Relaxed structures from a DFT study of interstitial S at the 90° Shockley partial in Si (Fd-3m)

They can include metastable forms and reference structures, such as a clean host or a free molecule. Learned potentials proposed many of the starting structures, and made any amorphous part.

The defect in the dipole's cell (SSi576), relaxed in r2SCAN:
577
Lattice="18.8602 -18.9094 0.0129 21.0645 18.9094 -0.0214 0 0 15.3992" pbc="T T T"
Si 19.649 -16.151 0.019
Si 21.836 -15.352 0.018
Si 21.741 -12.997 0.011
Si 17.311 -12.192 0.01
Si 23.924 -12.172 0.008
Si 17.267 -9.828 0.007
Si 23.89 -9.833 0.004
Si 19.49 -9.05 0.007
Si 19.512 -6.69 0.009
Si 28.313 -5.982 0.004
Si 8.258 -5.885 0.002
Si 15.067 -5.891 0.002
Si 21.738 -5.906 0.007
Si 28.29 -3.646 0.008
Si 34.789 -3.593 0.007
Si 15.161 -3.526 0.003
Si 21.835 -3.546 0.009
Si 30.491 -2.902 0.02
Si 3.682 -2.763 0.018
Si 17.433 -2.752 0.006
Si 24.069 -2.764 0.004
Si 17.73 -0.403 0.014
Si 24.505 -0.429 0.003
Si 36.695 -0.4 -0.006
Si 1.099 0.397 0.04
Si 19.971 0.396 0.004
Si 27.081 2.642 0.01
Si 20.266 2.745 0.009
Si 7.343 2.787 -0.001
Si 34.059 2.762 -0.005
Si 13.744 2.897 0.015
Si 29.401 3.395 0.023
Si 22.521 3.534 0.014
Si 15.952 3.613 0.007
Si 36.267 3.572 -0.009
Si 29.396 5.81 0.002
Si 16.015 5.95 0.004
Si 22.627 5.893 0.004
Si 18.229 6.711 0.001
Si 24.876 6.661 0.008
Si 31.634 6.655 -0.012
Si 24.9 9.032 -0.002
Si 18.25 9.057 0
Si 13.849 9.818 -0.006
Si 20.458 9.848 -0.004
Si 27.131 9.828 -0.003
Si 13.828 12.148 0
Si 20.423 12.204 -0.006
Si 27.102 12.202 -0.011
Si 16.009 12.968 -0.007
Si 22.633 12.99 -0.007
Si 22.539 15.348 -0.007
Si 18.098 16.144 -0.01
Si 3.36 -0.402 0.085
Si 7.631 0.425 0.071
Si 13.341 0.616 0.263
Si 11.131 0.618 1.256
Si 11.715 -3.423 1.803
Si 31.23 0.337 1.834
Si 10.579 2.87 1.759
Si 16.334 -16.134 1.946
Si 18.535 -15.344 1.945
Si 18.427 -12.989 1.937
Si 25.028 -12.962 1.92
Si 13.955 -12.198 1.934
Si 20.632 -12.207 1.934
Si 20.587 -9.854 1.931
Si 13.919 -9.822 1.925
Si 27.185 -9.82 1.902
Si 22.792 -9.067 1.932
Si 29.403 -9.089 1.918
Si 9.435 -9.039 1.933
Si 16.152 -9.038 1.936
Si 29.387 -6.766 1.927
Si 16.171 -6.669 1.939
Si 22.8 -6.725 1.933
Si 9.434 -6.637 1.922
Si 25.009 -5.967 1.925
Si 31.582 -5.989 1.92
Si 18.414 -5.898 1.936
Si 11.685 -5.822 1.864
Si 25.047 -3.634 1.933
Si 4.835 -3.542 1.946
Si 18.512 -3.537 1.942
Si 20.762 -2.753 1.936
Si 33.701 -2.796 1.932
Si 14.05 -2.699 1.907
Si 21.036 -0.402 1.921
Si 33.451 -0.437 1.898
Si 23.309 0.379 1.884
Si 37.721 0.414 1.929
Si 23.638 2.727 1.924
Si 30.65 2.671 1.922
Si 4.082 2.757 1.934
Si 16.968 2.76 1.934
Si 19.196 3.546 1.933
Si 25.945 3.462 1.934
Si 32.878 3.527 1.924
Si 6.232 3.605 1.903
Si 12.713 3.733 1.919
Si 26.01 5.846 1.916
Si 19.302 5.901 1.926
Si 32.795 5.899 1.917
Si 12.737 6.04 1.924
Si 28.266 6.63 1.923
Si 21.529 6.691 1.926
Si 8.346 6.766 1.858
Si 14.948 6.753 1.928
Si 28.271 9.027 1.911
Si 14.947 9.085 1.931
Si 21.56 9.052 1.922
Si 23.787 9.836 1.92
Si 17.152 9.85 1.919
Si 17.115 12.192 1.916
Si 23.758 12.202 1.919
Si 19.307 12.993 1.917
Si 25.981 13.001 1.919
Si 19.21 15.346 1.914
Si 21.399 16.143 1.914
Si 21.089 18.503 1.929
Si 31.554 -3.653 1.957
Si 27.247 -2.924 1.965
Si 7.057 -2.71 1.954
Si 14.523 -0.371 2.006
Si 4.487 0.411 2.004
Si 16.738 0.405 1.96
Si 27.653 -0.638 2.077
Si 6.798 -0.343 2.107
Si 29.755 -0.66 3.27
Si 11.231 -0.342 3.461
Si 9.472 3.685 3.694
Si 26.083 -9.083 3.837
Si 12.785 -9.017 3.843
Si 12.793 -6.623 3.821
Si 34.808 -3.597 3.847
Si 30.416 -2.852 3.821
Si 10.655 -2.649 3.751
Si 24.26 -0.431 3.844
Si 34.42 0.415 3.845
Si 13.687 2.785 3.823
Si 22.531 3.531 3.844
Si 29.409 5.782 3.817
Si 15.994 5.914 3.849
Si 22.639 5.895 3.843
Si 9.454 6.01 3.761
Si 18.211 6.69 3.847
Si 24.891 6.666 3.836
Si 31.631 6.663 3.838
Si 11.646 6.778 3.845
Si 18.238 9.041 3.841
Si 24.918 9.045 3.837
Si 11.637 9.099 3.848
Si 20.448 9.836 3.844
Si 27.158 9.845 3.837
Si 13.841 9.864 3.85
Si 20.413 12.193 3.841
Si 27.149 12.24 3.837
Si 16.012 12.971 3.836
Si 22.622 12.98 3.841
Si 22.52 15.338 3.839
Si 18.107 16.152 3.839
Si 19.653 -16.148 3.873
Si 21.839 -15.347 3.871
Si 15.09 -12.984 3.863
Si 21.737 -12.997 3.861
Si 17.308 -12.2 3.863
Si 23.928 -12.203 3.856
Si 10.558 -9.856 3.855
Si 23.884 -9.862 3.855
Si 17.268 -9.838 3.859
Si 19.489 -9.06 3.858
Si 26.072 -6.76 3.853
Si 19.51 -6.702 3.858
Si 28.288 -6.06 3.865
Si 15.052 -5.862 3.862
Si 21.731 -5.916 3.859
Si 8.322 -5.808 3.857
Si 28.294 -3.761 3.868
Si 21.825 -3.563 3.863
Si 15.12 -3.488 3.868
Si 8.309 -3.393 3.851
Si 3.656 -2.772 3.862
Si 24.046 -2.784 3.866
Si 17.411 -2.739 3.867
Si 3.339 -0.41 3.871
Si 17.709 -0.389 3.921
Si 36.666 -0.396 3.853
Si 26.476 0.318 3.857
Si 1.108 0.402 3.855
Si 13.427 0.427 3.899
Si 19.976 0.396 3.873
Si 27.043 2.633 3.868
Si 20.275 2.746 3.854
Si 34.029 2.767 3.871
Si 7.3 2.891 3.855
Si 29.4 3.339 3.893
Si 15.902 3.56 3.853
Si 36.248 3.563 3.852
Si 13.813 12.202 3.858
Si 7.708 0.601 4.123
Si 9.91 0.608 5.125
Si 29.423 0.394 5.284
Si 10.451 2.852 5.625
Si 11.704 -3.434 5.737
Si 28.266 6.613 5.742
Si 8.36 6.746 5.711
Si 16.322 -16.145 5.802
Si 18.525 -15.352 5.8
Si 18.424 -12.995 5.792
Si 25.027 -12.949 5.794
Si 13.947 -12.191 5.781
Si 20.629 -12.21 5.789
Si 20.584 -9.857 5.786
Si 13.921 -9.82 5.767
Si 27.195 -9.831 5.756
Si 9.431 -9.051 5.779
Si 22.79 -9.07 5.78
Si 29.402 -9.067 5.788
Si 16.152 -9.04 5.78
Si 16.175 -6.676 5.777
Si 22.799 -6.726 5.785
Si 29.394 -6.746 5.797
Si 9.431 -6.65 5.779
Si 25.006 -5.957 5.78
Si 18.414 -5.905 5.781
Si 31.564 -5.903 5.782
Si 11.677 -5.831 5.759
Si 4.819 -3.56 5.776
Si 25.073 -3.626 5.793
Si 18.513 -3.548 5.782
Si 31.534 -3.546 5.786
Si 27.285 -2.911 5.798
Si 20.756 -2.757 5.785
Si 33.727 -2.825 5.773
Si 7.026 -2.713 5.767
Si 14.01 -2.693 5.817
Si 27.42 -0.594 5.783
Si 33.462 -0.491 5.763
Si 21.028 -0.406 5.794
Si 4.322 0.403 5.824
Si 16.579 0.413 5.846
Si 23.255 0.393 5.782
Si 37.758 0.409 5.766
Si 23.611 2.736 5.773
Si 4.085 2.768 5.783
Si 16.954 2.755 5.781
Si 19.192 3.539 5.774
Si 25.899 3.495 5.756
Si 32.818 3.527 5.786
Si 6.241 3.626 5.799
Si 12.663 3.587 5.75
Si 12.707 5.932 5.753
Si 19.3 5.898 5.771
Si 25.998 5.864 5.76
Si 32.796 5.9 5.759
Si 14.914 6.714 5.768
Si 21.531 6.682 5.768
Si 21.559 9.043 5.766
Si 28.272 9.011 5.755
Si 14.929 9.059 5.768
Si 17.142 9.826 5.763
Si 23.787 9.822 5.763
Si 17.113 12.169 5.755
Si 23.752 12.189 5.762
Si 19.305 12.984 5.765
Si 25.974 12.983 5.761
Si 19.215 15.34 5.763
Si 21.405 16.141 5.768
Si 21.142 18.509 5.773
Si 6.53 -0.378 5.881
Si 14.26 -0.332 5.945
Si 30.574 2.619 5.856
Si 31.397 0.393 6.419
Si 9.815 -0.374 7.309
Si 10.404 -2.683 7.594
Si 9.469 3.674 7.585
Si 9.446 5.996 7.636
Si 19.656 -16.151 7.724
Si 21.84 -15.35 7.721
Si 15.071 -12.999 7.708
Si 21.745 -12.994 7.713
Si 17.292 -12.206 7.714
Si 23.928 -12.166 7.71
Si 10.549 -9.869 7.706
Si 17.257 -9.841 7.709
Si 23.897 -9.826 7.706
Si 12.782 -9.051 7.691
Si 19.48 -9.059 7.71
Si 26.103 -9.045 7.682
Si 12.809 -6.667 7.671
Si 19.502 -6.7 7.711
Si 26.117 -6.708 7.698
Si 8.257 -5.888 7.702
Si 15.062 -5.894 7.703
Si 21.724 -5.915 7.709
Si 28.33 -5.941 7.716
Si 34.815 -3.651 7.684
Si 21.818 -3.56 7.713
Si 28.383 -3.6 7.738
Si 8.182 -3.515 7.695
Si 15.157 -3.529 7.704
Si 3.681 -2.767 7.718
Si 17.427 -2.755 7.706
Si 24.042 -2.772 7.708
Si 17.724 -0.404 7.716
Si 24.281 -0.421 7.714
Si 36.729 -0.412 7.69
Si 19.959 0.399 7.706
Si 26.512 0.357 7.687
Si 34.511 0.352 7.664
Si 20.263 2.747 7.704
Si 26.984 2.687 7.681
Si 33.997 2.691 7.692
Si 7.345 2.786 7.699
Si 13.749 2.897 7.712
Si 29.298 3.418 7.703
Si 22.518 3.534 7.7
Si 36.211 3.542 7.702
Si 15.956 3.616 7.702
Si 29.369 5.81 7.686
Si 22.629 5.893 7.696
Si 16.016 5.955 7.696
Si 31.612 6.641 7.681
Si 11.651 6.738 7.675
Si 18.231 6.713 7.696
Si 24.879 6.658 7.69
Si 24.9 9.027 7.691
Si 11.645 9.059 7.679
Si 18.248 9.06 7.693
Si 20.459 9.843 7.692
Si 27.138 9.803 7.686
Si 13.839 9.854 7.687
Si 13.807 12.195 7.689
Si 20.422 12.199 7.691
Si 27.106 12.185 7.686
Si 16.018 12.932 7.682
Si 22.633 12.984 7.691
Si 22.538 15.343 7.692
Si 18.106 16.132 7.686
Si 30.584 -2.814 7.803
Si 3.368 -0.405 7.791
Si 1.113 0.396 7.752
Si 7.631 0.424 7.771
Si 13.349 0.615 7.962
Si 31.197 -0.63 8.486
Si 11.136 0.617 8.952
Si 11.714 -3.424 9.503
Si 33.378 -0.62 9.466
Si 10.583 2.868 9.457
Si 16.328 -16.146 9.634
Si 18.53 -15.347 9.642
Si 18.426 -12.991 9.634
Si 25.029 -12.965 9.62
Si 13.898 -12.256 9.629
Si 20.633 -12.202 9.634
Si 13.891 -9.864 9.622
Si 20.593 -9.847 9.63
Si 27.185 -9.828 9.6
Si 16.128 -9.064 9.635
Si 22.8 -9.05 9.631
Si 29.403 -9.107 9.615
Si 9.431 -9.044 9.63
Si 29.394 -6.79 9.618
Si 16.156 -6.688 9.639
Si 22.819 -6.702 9.63
Si 9.432 -6.64 9.623
Si 18.4 -5.91 9.637
Si 25.032 -5.922 9.62
Si 11.682 -5.823 9.564
Si 25.108 -3.573 9.625
Si 4.834 -3.549 9.644
Si 18.497 -3.547 9.643
Si 33.759 -2.918 9.631
Si 20.743 -2.758 9.636
Si 27.321 -2.802 9.646
Si 14.049 -2.698 9.607
Si 20.983 -0.402 9.65
Si 27.529 -0.446 9.602
Si 23.225 0.396 9.633
Si 37.722 0.402 9.633
Si 23.603 2.737 9.631
Si 4.085 2.755 9.634
Si 16.972 2.761 9.632
Si 32.729 3.376 9.609
Si 19.202 3.547 9.636
Si 25.897 3.494 9.627
Si 6.235 3.603 9.603
Si 12.717 3.73 9.617
Si 32.725 5.794 9.604
Si 19.304 5.904 9.626
Si 25.988 5.865 9.622
Si 12.74 6.037 9.622
Si 28.254 6.619 9.627
Si 21.534 6.687 9.625
Si 8.345 6.761 9.557
Si 14.949 6.756 9.619
Si 21.56 9.048 9.621
Si 28.269 9.018 9.62
Si 14.946 9.089 9.616
Si 17.154 9.844 9.622
Si 23.789 9.828 9.62
Si 17.116 12.183 9.62
Si 23.758 12.195 9.619
Si 19.308 12.984 9.617
Si 25.982 12.991 9.615
Si 19.211 15.335 9.612
Si 21.398 16.137 9.615
Si 21.091 18.498 9.636
Si 31.588 -6.025 9.675
Si 31.58 -3.709 9.7
Si 7.055 -2.712 9.653
Si 14.527 -0.37 9.711
Si 4.49 0.409 9.709
Si 16.744 0.406 9.667
Si 30.37 2.658 9.677
Si 6.799 -0.345 9.809
Si 29.721 0.371 9.929
Si 11.232 -0.342 11.159
Si 34.305 0.344 11.445
Si 9.473 3.679 11.393
Si 15.071 -13.008 11.548
Si 26.084 -9.081 11.532
Si 12.775 -9.031 11.538
Si 26.076 -6.756 11.541
Si 12.787 -6.632 11.519
Si 28.291 -6.06 11.535
Si 28.303 -3.756 11.54
Si 24.049 -2.766 11.545
Si 10.654 -2.648 11.45
Si 36.6 -0.415 11.517
Si 26.501 0.357 11.526
Si 33.999 2.708 11.512
Si 13.688 2.785 11.524
Si 36.222 3.536 11.528
Si 15.904 3.56 11.55
Si 15.995 5.914 11.543
Si 9.454 6.003 11.459
Si 31.612 6.633 11.534
Si 11.647 6.768 11.544
Si 18.237 9.042 11.548
Si 24.915 9.045 11.547
Si 11.639 9.085 11.545
Si 20.449 9.834 11.546
Si 27.155 9.845 11.543
Si 20.412 12.19 11.543
Si 27.147 12.24 11.539
Si 22.621 12.976 11.541
Si 22.518 15.334 11.54
Si 18.113 16.142 11.541
Si 19.656 -16.15 11.565
Si 21.84 -15.347 11.567
Si 21.738 -12.997 11.558
Si 17.294 -12.214 11.556
Si 23.929 -12.202 11.553
Si 10.548 -9.872 11.55
Si 23.886 -9.86 11.55
Si 17.261 -9.849 11.554
Si 19.484 -9.063 11.554
Si 19.51 -6.704 11.554
Si 15.046 -5.869 11.561
Si 21.732 -5.911 11.553
Si 8.32 -5.808 11.556
Si 21.826 -3.556 11.553
Si 34.825 -3.626 11.577
Si 15.116 -3.492 11.569
Si 8.307 -3.393 11.55
Si 30.439 -2.889 11.606
Si 3.655 -2.774 11.56
Si 17.405 -2.74 11.57
Si 3.336 -0.413 11.574
Si 17.704 -0.389 11.639
Si 24.277 -0.412 11.553
Si 1.103 0.399 11.56
Si 13.427 0.428 11.6
Si 19.971 0.397 11.611
Si 20.273 2.748 11.566
Si 26.982 2.687 11.577
Si 7.301 2.888 11.554
Si 29.316 3.424 11.629
Si 22.529 3.534 11.566
Si 29.36 5.821 11.586
Si 22.635 5.897 11.554
Si 18.213 6.691 11.55
Si 24.887 6.667 11.554
Si 13.853 9.821 11.56
Si 13.835 12.145 11.574
Si 16.021 12.946 11.558
Si 7.71 0.598 11.824
Si 29.83 -0.649 12.046
Si 9.911 0.607 12.825
Si 27.694 -0.625 13.269
Si 10.45 2.85 13.326
Si 11.704 -3.434 13.436
Si 27.268 -2.912 13.441
Si 37.703 0.399 13.443
Si 8.359 6.74 13.408
Si 16.321 -16.148 13.477
Si 18.526 -15.355 13.487
Si 18.423 -12.996 13.483
Si 25.025 -12.952 13.491
Si 13.948 -12.205 13.473
Si 20.629 -12.21 13.484
Si 20.586 -9.855 13.481
Si 13.915 -9.829 13.462
Si 27.191 -9.838 13.451
Si 22.792 -9.067 13.475
Si 29.398 -9.078 13.479
Si 9.432 -9.048 13.478
Si 16.15 -9.047 13.476
Si 29.384 -6.758 13.479
Si 16.174 -6.68 13.474
Si 22.803 -6.721 13.478
Si 9.431 -6.648 13.477
Si 25.012 -5.953 13.466
Si 31.582 -5.995 13.504
Si 18.417 -5.905 13.478
Si 11.677 -5.83 13.457
Si 31.557 -3.658 13.487
Si 4.818 -3.557 13.475
Si 25.059 -3.617 13.471
Si 18.518 -3.546 13.479
Si 20.767 -2.753 13.482
Si 33.703 -2.806 13.478
Si 7.026 -2.713 13.466
Si 14.009 -2.693 13.517
Si 21.076 -0.406 13.515
Si 33.445 -0.449 13.464
Si 4.323 0.402 13.523
Si 23.334 0.384 13.525
Si 23.622 2.736 13.498
Si 30.641 2.673 13.519
Si 4.084 2.766 13.481
Si 16.951 2.757 13.484
Si 19.189 3.541 13.483
Si 25.91 3.487 13.513
Si 32.873 3.512 13.463
Si 6.24 3.624 13.497
Si 12.662 3.586 13.451
Si 12.707 5.93 13.456
Si 19.298 5.899 13.476
Si 25.992 5.863 13.49
Si 32.788 5.887 13.457
Si 28.246 6.646 13.495
Si 14.92 6.694 13.471
Si 21.528 6.685 13.476
Si 14.941 9.031 13.475
Si 21.557 9.046 13.471
Si 28.265 9.037 13.477
Si 17.144 9.825 13.476
Si 23.784 9.826 13.47
Si 17.117 12.171 13.478
Si 23.751 12.192 13.465
Si 19.307 12.987 13.469
Si 25.971 12.989 13.46
Si 19.215 15.345 13.469
Si 21.405 16.142 13.47
Si 21.108 18.506 13.465
Si 6.53 -0.378 13.582
Si 14.253 -0.331 13.649
Si 31.237 0.336 13.556
Si 16.57 0.415 13.554
Si 9.815 -0.374 15.009
Si 10.404 -2.682 15.294
Si 9.467 3.674 15.284
Si 9.444 5.996 15.336
Si 15.093 -12.975 15.404
Si 10.555 -9.856 15.404
Si 26.097 -9.059 15.377
Si 12.791 -9.044 15.39
Si 12.813 -6.661 15.368
Si 26.096 -6.724 15.391
Si 8.183 -3.512 15.394
S 30.357 -0.59 15.39
Si 26.887 0.264 15.38
Si 34.474 0.413 15.376
Si 11.647 6.741 15.376
Si 11.641 9.064 15.38
